Relaxed surfaces of CuAu2Ti3 (Pmma)

Miller indices refer to the conventional cell with roughly a = 4.5 Å, b = 8.6 Å, c = 4.9 Å. A slab's termination, or an adsorbate's site, needn't be the most stable one. Unless it was free, the lattice is the bulk crystal's, which may come from another functional.

A (001) slab (16 Au, 8 Cu and 24 Ti atoms), relaxed in r2SCAN:
48
Lattice="4.55 0 0 0 8.6967 0 0 0 32.5254" pbc="T T F"
Au 1.138 1.546 7.468
Au 1.138 7.151 7.468
Cu 1.138 4.348 7.635
Ti 3.413 0 8.035
Ti 3.413 2.987 8.162
Ti 3.413 5.71 8.162
Ti 1.138 0 9.813
Ti 1.138 2.986 9.905
Ti 1.138 5.711 9.905
Au 3.413 1.489 10.517
Au 3.413 7.208 10.517
Cu 3.413 4.348 10.639
Cu 1.138 4.348 12.222
Au 1.138 1.503 12.27
Au 1.138 7.194 12.27
Ti 3.413 2.975 12.934
Ti 3.413 5.722 12.934
Ti 3.413 0 12.965
Ti 1.138 0 14.73
Ti 1.138 2.985 14.727
Ti 1.138 5.712 14.727
Au 3.413 1.524 15.391
Au 3.413 7.173 15.391
Cu 3.413 4.348 15.467
Au 1.138 1.524 17.135
Cu 1.138 4.348 17.058
Au 1.138 7.173 17.135
Ti 3.413 0 17.795
Ti 3.413 2.985 17.798
Ti 3.413 5.712 17.798
Ti 1.138 0 19.561
Ti 1.138 2.975 19.592
Ti 1.138 5.722 19.592
Au 3.413 1.503 20.256
Cu 3.413 4.348 20.303
Au 3.413 7.194 20.256
Cu 1.138 4.348 21.886
Au 1.138 1.489 22.008
Au 1.138 7.208 22.008
Ti 3.413 2.986 22.621
Ti 3.413 5.711 22.621
Ti 3.413 0 22.711
Ti 1.138 2.987 24.364
Ti 1.138 5.71 24.364
Ti 1.138 0 24.49
Cu 3.413 4.348 24.891
Au 3.413 1.546 25.057
Au 3.413 7.151 25.057

A (100) slab (24 Au, 12 Cu and 36 Ti atoms), relaxed in r2SCAN:
72
Lattice="8.6967 0 0 0 9.7105 0 0 0 26.0751" pbc="T T F"
Au 1.541 0.887 7.286
Au 7.155 0.887 7.286
Au 1.541 5.742 7.286
Au 7.155 5.742 7.286
Ti 0 3.287 7.353
Ti 0 8.142 7.353
Cu 4.348 0.798 7.489
Ti 2.968 3.273 7.488
Ti 5.728 3.273 7.488
Cu 4.348 5.654 7.489
Ti 2.968 8.129 7.488
Ti 5.728 8.129 7.488
Ti 0 1.475 9.506
Ti 0 6.33 9.506
Ti 2.986 1.469 9.605
Ti 5.711 1.469 9.605
Au 1.483 3.921 9.646
Au 7.214 3.921 9.646
Ti 2.986 6.324 9.605
Ti 5.711 6.324 9.605
Au 1.483 8.776 9.646
Au 7.214 8.776 9.646
Cu 4.348 3.998 9.701
Cu 4.348 8.853 9.701
Cu 4.348 0.786 11.881
Au 1.495 0.86 11.858
Au 7.202 0.86 11.858
Ti 0 3.299 11.941
Ti 2.982 3.321 11.945
Ti 5.715 3.321 11.945
Cu 4.348 5.642 11.881
Au 1.495 5.716 11.858
Au 7.202 5.716 11.858
Ti 0 8.154 11.941
Ti 2.982 8.176 11.945
Ti 5.715 8.176 11.945
Ti 2.982 1.534 14.13
Ti 5.715 1.534 14.13
Ti 0 1.556 14.134
Ti 0 6.412 14.134
Ti 2.982 6.389 14.13
Ti 5.715 6.389 14.13
Au 1.495 3.995 14.217
Au 7.202 3.995 14.217
Cu 4.348 4.069 14.194
Au 1.495 8.85 14.217
Cu 4.348 8.924 14.194
Au 7.202 8.85 14.217
Au 1.483 0.934 16.429
Cu 4.348 0.858 16.374
Au 7.214 0.934 16.429
Cu 4.348 5.713 16.374
Au 1.483 5.789 16.429
Au 7.214 5.789 16.429
Ti 2.986 3.387 16.47
Ti 5.711 3.387 16.47
Ti 2.986 8.242 16.47
Ti 5.711 8.242 16.47
Ti 0 3.38 16.57
Ti 0 8.235 16.57
Ti 2.968 1.582 18.587
Ti 5.728 1.582 18.587
Cu 4.348 4.057 18.586
Ti 2.968 6.437 18.587
Ti 5.728 6.437 18.587
Cu 4.348 8.912 18.586
Ti 0 1.569 18.722
Ti 0 6.424 18.722
Au 1.541 3.968 18.789
Au 7.155 3.968 18.789
Au 1.541 8.824 18.789
Au 7.155 8.824 18.789

A (010) slab (16 Au, 8 Cu and 24 Ti atoms), relaxed in r2SCAN with the first 16 atoms held:
48
Lattice="4.55 0 0 0 9.7105 0 0 0 30.5754" pbc="T T F"
Au 3.413 0.873 13.011
Au 1.138 3.982 13.011
Au 3.413 5.728 13.011
Au 1.138 8.838 13.011
Ti 1.138 1.542 14.529
Ti 3.413 3.314 14.529
Ti 1.138 6.397 14.529
Ti 3.413 8.169 14.529
Au 3.413 0.873 16.047
Au 1.138 3.982 16.047
Au 3.413 5.728 16.047
Au 1.138 8.838 16.047
Ti 1.138 1.521 17.515
Ti 3.413 3.334 17.515
Ti 1.138 6.377 17.515
Ti 3.413 8.189 17.515
Au 3.413 0.931 7.355
Au 1.138 3.924 7.355
Au 3.413 5.786 7.355
Au 1.138 8.779 7.355
Ti 1.138 1.46 8.796
Ti 3.413 3.396 8.796
Ti 1.138 6.315 8.796
Ti 3.413 8.251 8.796
Cu 3.413 0.796 10.235
Cu 1.138 4.06 10.235
Cu 3.413 5.651 10.235
Cu 1.138 8.915 10.235
Ti 1.138 1.54 11.512
Ti 3.413 3.315 11.512
Ti 1.138 6.395 11.512
Ti 3.413 8.171 11.512
Cu 3.413 0.794 18.917
Cu 1.138 4.061 18.917
Cu 3.413 5.649 18.917
Cu 1.138 8.916 18.917
Ti 1.138 1.541 20.259
Ti 3.413 3.314 20.259
Ti 1.138 6.396 20.259
Ti 3.413 8.169 20.259
Au 3.413 0.86 21.777
Au 1.138 3.995 21.777
Au 3.413 5.715 21.777
Au 1.138 8.85 21.777
Ti 1.138 1.534 23.078
Ti 3.413 3.322 23.078
Ti 1.138 6.389 23.078
Ti 3.413 8.177 23.078

A (021) slab (16 Au, 8 Cu and 24 Ti atoms), relaxed in r2SCAN:
48
Lattice="4.55 0 0 0 13.0356 0 0 0 27.6569" pbc="T T F"
Ti 3.413 4.382 7.503
Au 3.413 1.683 7.952
Cu 1.138 5.565 8.163
Ti 3.413 11.903 8.48
Ti 1.138 3.004 8.664
Au 1.138 0.223 8.927
Au 3.413 9.116 8.89
Ti 3.413 6.252 9.43
Ti 1.138 10.458 9.616
Au 1.138 7.68 9.837
Cu 3.413 3.524 10.157
Ti 3.413 0.872 10.533
Ti 1.138 4.898 10.653
Cu 1.138 2.307 11.179
Au 3.413 11.165 11.195
Ti 3.413 8.323 11.539
Ti 1.138 12.609 11.72
Au 3.413 5.467 12.161
Au 1.138 9.832 12.292
Ti 3.413 2.681 12.659
Ti 1.138 7.012 12.713
Au 1.138 4.164 13.341
Cu 3.413 12.921 13.318
Ti 1.138 1.36 13.834
Ti 3.413 10.244 13.823
Au 3.413 7.439 14.315
Cu 1.138 11.719 14.339
Ti 3.413 4.592 14.943
Ti 1.138 8.922 14.998
Au 3.413 1.773 15.366
Au 1.138 6.137 15.496
Ti 3.413 12.031 15.937
Ti 1.138 3.282 16.118
Au 1.138 0.439 16.463
Cu 3.413 9.296 16.478
Ti 3.413 6.705 17.004
Ti 1.138 10.732 17.124
Cu 1.138 8.08 17.5
Au 3.413 3.924 17.82
Ti 3.413 1.146 18.041
Ti 1.138 5.353 18.227
Au 3.413 11.381 18.73
Au 1.138 2.488 18.767
Ti 3.413 8.6 18.993
Ti 1.138 12.736 19.177
Cu 3.413 6.039 19.494
Au 1.138 9.92 19.705
Ti 1.138 7.222 20.155

A (010) slab (32 Au, 16 Cu and 48 Ti atoms), relaxed in r2SCAN:
96
Lattice="4.55 0 0 0 19.4211 0 0 0 32.0934" pbc="T T F"
Ti 1.138 11.145 7.532
Ti 3.413 17.985 7.534
Ti 3.413 12.971 7.583
Ti 1.138 16.159 7.582
Au 1.138 3.878 8.785
Au 3.413 5.831 8.785
Au 3.413 10.456 8.825
Au 1.138 13.702 8.829
Au 3.413 15.429 8.829
Au 1.138 18.675 8.825
Au 3.413 1.01 8.997
Au 1.138 8.7 8.997
Ti 3.413 3.523 10.26
Ti 1.138 6.187 10.26
Ti 1.138 11.186 10.269
Ti 3.413 17.945 10.27
Ti 1.138 1.58 10.388
Ti 3.413 8.129 10.388
Ti 3.413 12.967 10.358
Ti 1.138 16.165 10.356
Cu 3.413 10.485 11.704
Cu 1.138 13.775 11.659
Cu 3.413 15.357 11.659
Cu 1.138 18.646 11.704
Cu 3.413 0.79 11.751
Cu 1.138 4.049 11.781
Cu 3.413 5.662 11.781
Cu 1.138 8.921 11.751
Ti 3.413 3.29 12.993
Ti 1.138 6.42 12.993
Ti 1.138 11.271 13.047
Ti 3.413 17.861 13.047
Ti 1.138 1.518 13.086
Ti 3.413 8.193 13.086
Ti 3.413 13.056 13.097
Ti 1.138 16.076 13.097
Au 3.413 0.857 14.546
Au 1.138 3.987 14.516
Au 3.413 5.723 14.516
Au 1.138 8.854 14.545
Au 3.413 10.596 14.529
Au 1.138 18.536 14.529
Au 1.138 13.695 14.554
Au 3.413 15.437 14.554
Ti 3.413 3.316 16.009
Ti 1.138 6.395 16.009
Ti 1.138 11.255 16.029
Ti 3.413 17.877 16.03
Ti 1.138 1.544 16.064
Ti 3.413 8.167 16.064
Ti 3.413 13.026 16.084
Ti 1.138 16.106 16.084
Au 1.138 3.984 17.539
Au 3.413 5.727 17.539
Au 3.413 10.568 17.548
Au 1.138 18.564 17.548
Au 3.413 0.886 17.565
Au 1.138 8.825 17.564
Au 1.138 13.698 17.578
Au 3.413 15.434 17.578
Ti 1.138 1.56 19.047
Ti 3.413 3.345 18.996
Ti 1.138 6.366 18.996
Ti 3.413 8.15 19.046
Ti 1.138 11.228 19.007
Ti 3.413 17.904 19.007
Ti 3.413 13.001 19.1
Ti 1.138 16.131 19.101
Cu 3.413 10.5 20.342
Cu 1.138 13.759 20.312
Cu 3.413 15.372 20.312
Cu 1.138 18.631 20.342
Cu 3.413 0.775 20.39
Cu 1.138 4.064 20.435
Cu 3.413 5.647 20.435
Cu 1.138 8.936 20.39
Ti 3.413 3.256 21.736
Ti 1.138 6.455 21.737
Ti 1.138 11.291 21.706
Ti 3.413 17.84 21.706
Ti 1.138 1.476 21.824
Ti 3.413 8.234 21.823
Ti 3.413 13.234 21.833
Ti 1.138 15.897 21.833
Au 3.413 10.72 23.097
Au 1.138 18.411 23.097
Au 3.413 0.746 23.269
Au 1.138 3.992 23.264
Au 3.413 5.718 23.264
Au 1.138 8.964 23.268
Au 1.138 13.589 23.308
Au 3.413 15.542 23.309
Ti 3.413 3.26 24.51
Ti 1.138 6.449 24.511
Ti 1.138 1.435 24.561
Ti 3.413 8.275 24.56
